Relaxed structures from a DFT study of N on O's site in a stack of monoclinic HfO2(010) between W(110) electrodes

They can include metastable forms and reference structures, such as a clean host or a free molecule. Learned potentials proposed many of the starting structures, and made any amorphous part.

A periodic cell (Hf56NO111W75), relaxed in r2SCAN:
243
Lattice="10.59 0 0 -1.6816 10.0883 0 0.0803 -0.7164 30.0287" pbc="T T T"
W 5.75 4.886 0.004
W 0.771 6.173 0.047
W 6.134 7.56 0.029
W 5.548 2.251 0.092
W 8.513 5.524 0.145
W 3.323 6.869 0.096
W 3.21 4.241 0.161
W 4.1 0.466 2.167
W 6.834 1.144 2.154
W 9.544 1.814 2.154
W 1.656 2.477 2.19
W 4.364 3.158 2.239
W 7.085 3.838 2.239
W 9.81 4.489 2.209
W 7.348 6.53 2.221
W -0.532 7.195 2.225
W 2.179 7.879 2.235
W 4.889 8.557 2.184
W 7.624 9.213 2.181
W -0.27 9.886 2.169
W 1.904 5.167 2.25
W 4.659 5.855 2.27
W 8.069 0.138 4.399
W 0.186 0.813 4.429
W 2.886 1.483 4.436
W 5.607 2.147 4.428
W 8.324 2.822 4.421
W 5.868 4.847 4.447
W 6.129 7.547 4.431
W 8.836 8.208 4.433
W 0.935 8.893 4.44
W 3.663 9.559 4.421
W 0.436 3.492 4.455
W 3.143 4.169 4.484
W 8.582 5.516 4.458
W 0.691 6.198 4.467
W 3.403 6.869 4.461
W 6.827 1.145 6.62
W 9.564 1.796 6.642
W 4.925 8.564 6.633
W 4.112 0.482 6.653
W 4.372 3.174 6.691
W 7.101 3.834 6.666
W -0.752 4.523 6.704
W 1.896 5.161 6.71
W 4.656 5.871 6.661
W 7.377 6.516 6.681
W -0.541 7.179 6.708
W 2.173 7.876 6.67
W 7.598 9.197 6.656
W -0.273 9.883 6.68
W 1.651 2.497 6.753
W 8.347 2.864 8.709
W 3.337 6.897 8.72
W 3.661 9.57 8.792
W 8.043 0.166 8.906
W 0.039 0.748 8.862
W 2.956 1.507 8.92
W 5.636 2.131 8.886
W 3.203 4.233 8.853
W 5.904 4.868 8.878
W 6.099 7.522 8.873
W 0.854 8.919 8.878
W 8.557 5.471 9.026
W 0.624 6.23 8.985
W 8.799 8.184 8.955
W 0.479 3.492 9.116
O 2.309 3.043 10.304
O 2.59 0.131 10.593
O 0.071 1.875 10.555
O 4.528 4.779 10.553
O 5.544 7.53 10.847
O 3.596 9.553 10.808
O 7.932 0.074 10.867
O 5.896 2.362 10.998
Hf 7.835 3.448 11.548
Hf 7.289 8.526 11.456
Hf 3.98 2.94 11.6
Hf 1.955 8.668 11.582
Hf 0.17 5.729 11.947
Hf 0.994 0.757 11.96
Hf 5.441 5.919 12.039
Hf 6.348 0.563 12.117
O 1.86 6.853 12.494
O 2.671 1.778 12.664
O 7.938 1.847 12.733
O 9.23 4.427 12.748
O 7.176 6.855 12.666
O 8.515 9.514 12.874
O 4.015 4.424 13.034
O 6.616 4.405 12.981
O 1.25 4.507 13.126
O 0.564 9.378 13.061
O 3.177 9.491 13.191
O 5.167 1.936 13.287
O -0.77 6.873 13.32
O 5.858 9.398 13.259
O 0.082 1.813 13.441
O 4.45 6.892 13.452
Hf 2.726 5.779 14.09
Hf 8.124 5.774 14.081
Hf 3.585 0.733 14.204
Hf 8.963 0.724 14.158
Hf 0.123 3.505 14.569
Hf 5.361 3.561 14.616
Hf -0.738 8.546 14.554
Hf 4.522 8.568 14.665
O 8.952 2.478 15.214
O 2.751 7.505 15.223
O 8.115 7.503 15.177
O 3.664 2.49 15.251
O 6.817 4.901 15.536
O 2.348 -0.178 15.576
O 10.298 -0.149 15.625
O 1.535 4.914 15.617
O 9.476 4.919 15.592
O 4.986 -0.117 15.732
O 7.658 -0.118 15.669
O 4.16 4.931 15.677
O 6.292 2.444 16.003
O 1.031 2.469 16.012
O 0.139 7.494 16.033
O 5.451 7.495 16.075
Hf 8.023 3.514 16.701
Hf 7.201 8.551 16.724
Hf 2.73 3.53 16.75
Hf 1.876 8.565 16.753
Hf 6.29 0.732 17.197
Hf 0.966 0.75 17.2
Hf 0.151 5.766 17.156
Hf 5.436 5.782 17.19
O 2.781 1.753 17.755
O 7.988 1.805 17.805
O 1.88 6.831 17.827
O 7.2 6.794 17.789
O 9.301 4.405 18.143
O 4.008 4.404 18.211
O 6.648 4.368 18.238
O 8.475 9.348 18.165
O 3.178 9.426 18.222
O 1.372 4.4 18.271
O 0.535 9.417 18.263
O 5.83 9.417 18.263
N 0.103 1.757 18.666
O 5.374 1.79 18.667
O -0.736 6.809 18.657
O 4.539 6.829 18.664
Hf 3.622 0.752 19.309
Hf 8.971 0.773 19.283
Hf 2.782 5.792 19.338
Hf 8.097 5.757 19.31
Hf 0.068 3.462 19.725
Hf -0.758 8.556 19.734
Hf 5.355 3.532 19.753
Hf 4.55 8.586 19.765
O 3.587 2.504 20.372
O 8.867 2.498 20.385
O 2.811 7.52 20.442
O 8.101 7.49 20.388
O 6.776 4.914 20.748
O 2.35 -0.136 20.773
O 7.628 -0.139 20.781
O 1.511 4.944 20.802
O 10.282 -0.162 20.877
O 4.984 -0.118 20.88
O 4.143 4.906 20.912
O 9.411 4.926 20.899
O 6.234 2.476 21.248
O 0.166 7.52 21.244
O 5.469 7.482 21.216
O 0.96 2.502 21.288
Hf 2.695 3.541 21.917
Hf 7.976 3.535 21.885
Hf 7.185 8.547 21.863
Hf 1.887 8.589 21.912
Hf 1.001 0.718 22.305
Hf 0.14 5.778 22.336
Hf 6.25 0.765 22.351
Hf 5.409 5.796 22.376
O 2.747 1.789 22.946
O 8.016 1.767 22.957
O 7.166 6.843 23.06
O 1.867 6.89 23.09
O 5.814 9.355 23.328
O 9.266 4.348 23.416
O 6.595 4.361 23.366
O 8.505 9.335 23.397
O 0.537 9.45 23.441
O 3.177 9.46 23.404
O 1.332 4.392 23.46
O 3.937 4.444 23.467
O 0.11 1.721 23.804
O 5.357 1.86 23.891
O -0.72 6.816 23.851
O 4.482 6.854 23.864
Hf 8.9 0.625 24.357
Hf 3.586 0.809 24.518
Hf 8.094 5.738 24.453
Hf 2.736 5.806 24.532
Hf -0.011 3.426 24.924
Hf 4.556 8.663 24.896
Hf 5.278 3.592 24.988
Hf -0.652 8.596 24.993
O 7.377 0.132 25.63
O 9.074 2.164 25.633
O 3.47 2.55 25.651
O 6.681 5.001 25.738
O 2.381 -0.113 25.926
O 4.948 -0.032 25.945
O 1.308 4.954 25.934
O 8.609 7.167 25.92
O 3.09 7.412 25.962
O 10.133 -0.406 26.112
O 9.256 4.619 26.139
O 3.952 4.947 26.239
O 5.844 7.604 26.308
O 0.54 7.579 26.407
O 0.846 2.414 26.519
O 6.131 2.678 26.612
Hf 2.446 3.603 27.083
Hf 1.974 8.896 27.147
Hf -0.211 5.952 27.291
Hf 6.416 0.758 27.37
Hf 9.934 1.256 27.364
Hf 7.501 4.093 27.36
Hf 7.505 8.101 27.353
Hf 4.513 6.582 27.479
O 8.241 -0.263 27.918
O 8.215 2.191 27.923
O 4.009 8.735 27.894
O 6.012 5.304 28.27
O 8.536 5.972 28.253
O 4.513 0.861 28.435
O 0.599 4.343 28.353
O 2.336 2.412 28.765
W 8.162 -0.597 29.939
W 3 0.706 29.872
W 8.373 2.202 29.946
W 3.728 8.708 29.885
W 0.322 -0.006 29.982
W 0.525 2.708 29.956
W 8.95 7.441 29.962
W 1.019 8.149 29.978

A periodic cell (Hf56NO111W75), relaxed in HSE06:
243
Lattice="10.59 0 0 -1.6816 10.0883 0 0.0803 -0.7164 30.0287" pbc="T T T"
W 5.755 4.898 0.019
W 6.144 7.562 0.044
W 5.558 2.262 0.107
W 0.784 6.174 0.06
W 3.328 6.876 0.114
W 3.211 4.241 0.178
W 8.52 5.53 0.157
W 4.109 0.47 2.18
W 6.84 1.147 2.155
W 9.554 1.82 2.158
W 1.661 2.479 2.2
W 4.372 3.163 2.242
W 7.096 3.843 2.249
W 9.815 4.492 2.213
W 7.357 6.534 2.225
W -0.523 7.197 2.233
W 2.189 7.883 2.244
W 4.898 8.56 2.191
W 7.633 9.219 2.188
W -0.259 9.89 2.175
W 1.912 5.17 2.255
W 4.669 5.857 2.279
W 8.079 0.142 4.401
W 0.192 0.819 4.431
W 2.896 1.486 4.436
W 5.618 2.15 4.434
W 8.331 2.825 4.418
W 5.876 4.851 4.443
W 6.138 7.552 4.431
W 8.844 8.213 4.432
W 0.942 8.896 4.444
W 3.671 9.565 4.426
W 0.445 3.495 4.456
W 3.153 4.172 4.489
W 8.592 5.519 4.462
W 0.7 6.202 4.467
W 3.41 6.874 4.463
W 6.834 1.15 6.617
W 9.572 1.802 6.643
W 4.936 8.569 6.635
W 4.123 0.483 6.652
W 1.658 2.498 6.747
W 4.38 3.176 6.687
W 7.11 3.836 6.667
W -0.744 4.528 6.691
W 1.906 5.161 6.705
W 4.666 5.875 6.658
W 7.385 6.522 6.678
W -0.533 7.182 6.7
W 2.186 7.878 6.666
W 7.604 9.203 6.654
W -0.264 9.886 6.675
W 8.347 2.868 8.692
W 3.357 6.896 8.703
W 3.21 4.23 8.843
W 3.669 9.571 8.789
W 8.049 0.173 8.911
W 0.046 0.757 8.86
W 2.958 1.509 8.91
W 5.643 2.129 8.881
W 5.907 4.873 8.87
W 6.106 7.526 8.867
W 8.807 8.196 8.94
W 0.867 8.929 8.867
W 8.552 5.476 9.002
W 0.628 6.232 8.958
W 0.492 3.492 9.101
O 2.307 3.038 10.275
O 0.081 1.88 10.535
O 4.525 4.777 10.543
O 2.601 0.133 10.585
O 5.561 7.536 10.842
O 3.599 9.527 10.803
O 7.947 0.066 10.864
O 5.889 2.37 10.991
Hf 7.301 8.515 11.45
Hf 7.815 3.444 11.538
Hf 3.974 2.941 11.587
Hf 1.95 8.674 11.578
Hf 0.994 0.755 11.946
Hf 0.162 5.738 11.941
Hf 5.439 5.924 12.024
Hf 6.348 0.561 12.091
O 1.846 6.857 12.487
O 2.664 1.781 12.654
O 7.926 1.851 12.723
O 9.212 4.446 12.719
O 7.163 6.858 12.673
O 8.512 9.518 12.873
O 4.009 4.426 13.025
O 6.606 4.41 12.971
O 1.231 4.525 13.13
O 0.559 9.388 13.055
O 3.173 9.501 13.181
O 5.153 1.938 13.268
O -0.781 6.877 13.314
O 5.848 9.414 13.256
O 0.07 1.814 13.425
O 4.434 6.894 13.434
Hf 8.959 0.726 14.15
Hf 2.723 5.781 14.084
Hf 8.122 5.776 14.078
Hf 3.582 0.737 14.197
Hf 0.122 3.496 14.567
Hf 5.356 3.557 14.606
Hf -0.743 8.546 14.551
Hf 4.517 8.565 14.655
O 8.958 2.474 15.213
O 2.756 7.501 15.223
O 8.122 7.498 15.184
O 3.671 2.485 15.253
O 6.815 4.892 15.529
O 2.346 -0.185 15.57
O 10.293 -0.155 15.62
O 1.535 4.904 15.617
O 9.476 4.909 15.583
O 4.982 -0.127 15.726
O 7.655 -0.126 15.667
O 4.159 4.922 15.672
O 6.297 2.44 15.99
O 1.041 2.461 16
O 0.145 7.491 16.024
O 5.455 7.491 16.062
Hf 8.017 3.508 16.7
Hf 7.194 8.548 16.723
Hf 1.869 8.561 16.75
Hf 2.726 3.527 16.75
Hf 6.285 0.733 17.19
Hf 0.961 0.752 17.197
Hf 0.148 5.768 17.151
Hf 5.432 5.784 17.185
O 2.765 1.755 17.764
O 7.97 1.807 17.811
O 1.866 6.832 17.832
O 7.182 6.797 17.796
O 9.294 4.412 18.139
O 4.002 4.409 18.21
O 6.642 4.374 18.234
O 3.171 9.431 18.221
O 8.467 9.352 18.165
O 1.367 4.406 18.27
O 0.527 9.422 18.261
O 5.821 9.422 18.261
N 0.082 1.762 18.649
O -0.751 6.809 18.648
O 5.359 1.791 18.658
O 4.523 6.83 18.655
Hf 3.618 0.752 19.311
Hf 8.968 0.773 19.283
Hf 2.778 5.793 19.339
Hf 8.093 5.759 19.309
Hf 0.061 3.458 19.725
Hf -0.765 8.552 19.732
Hf 5.351 3.527 19.751
Hf 4.543 8.581 19.763
O 3.596 2.498 20.383
O 8.876 2.491 20.398
O 2.815 7.515 20.448
O 8.106 7.485 20.395
O 6.774 4.904 20.748
O 2.346 -0.144 20.773
O 7.622 -0.15 20.782
O 1.509 4.936 20.805
O 10.278 -0.171 20.878
O 4.98 -0.128 20.881
O 4.141 4.898 20.913
O 9.409 4.917 20.898
O 6.241 2.47 21.241
O 0.171 7.514 21.238
O 5.472 7.476 21.211
O 0.972 2.495 21.276
Hf 2.691 3.536 21.92
Hf 7.97 3.531 21.889
Hf 7.177 8.541 21.866
Hf 1.88 8.583 21.916
Hf 0.998 0.718 22.305
Hf 6.246 0.763 22.348
Hf 0.137 5.779 22.337
Hf 5.405 5.796 22.377
O 2.73 1.79 22.961
O 7.998 1.768 22.967
O 7.153 6.841 23.065
O 1.854 6.888 23.099
O 5.807 9.359 23.331
O 6.59 4.366 23.37
O 9.259 4.352 23.422
O 8.496 9.34 23.403
O 0.528 9.452 23.439
O 3.171 9.464 23.408
O 1.327 4.397 23.463
O 3.934 4.446 23.473
O 0.089 1.728 23.792
O -0.734 6.813 23.85
O 5.345 1.858 23.889
O 4.47 6.854 23.865
Hf 8.893 0.626 24.358
Hf 3.586 0.806 24.522
Hf 8.085 5.737 24.461
Hf 2.733 5.803 24.538
Hf -0.017 3.424 24.928
Hf 4.552 8.66 24.9
Hf 5.274 3.584 24.996
Hf -0.659 8.584 24.994
O 7.376 0.122 25.637
O 9.084 2.154 25.645
O 3.478 2.545 25.663
O 6.68 4.987 25.747
O 2.387 -0.139 25.92
O 1.309 4.939 25.94
O 8.587 7.174 25.911
O 4.944 -0.043 25.956
O 3.089 7.406 25.969
O 10.134 -0.408 26.122
O 9.254 4.619 26.151
O 3.945 4.944 26.248
O 5.833 7.604 26.323
O 0.527 7.561 26.419
O 0.85 2.412 26.519
O 6.14 2.671 26.615
Hf 2.444 3.596 27.094
Hf 1.969 8.877 27.146
Hf -0.204 5.934 27.318
Hf 6.419 0.752 27.379
Hf 9.934 1.256 27.366
Hf 7.493 4.089 27.378
Hf 7.501 8.104 27.357
Hf 4.51 6.578 27.491
O 8.246 -0.261 27.928
O 8.221 2.19 27.933
O 4 8.731 27.904
O 6.021 5.325 28.291
O 8.546 5.987 28.265
O 0.618 4.325 28.368
O 4.535 0.86 28.471
O 2.342 2.406 28.785
W 8.171 -0.601 29.947
W 3.017 0.723 29.89
W 3.726 8.705 29.885
W 0.336 -0.009 29.996
W 8.378 2.208 29.953
W 0.541 2.728 29.962
W 8.956 7.438 29.978
W 1.027 8.163 29.995
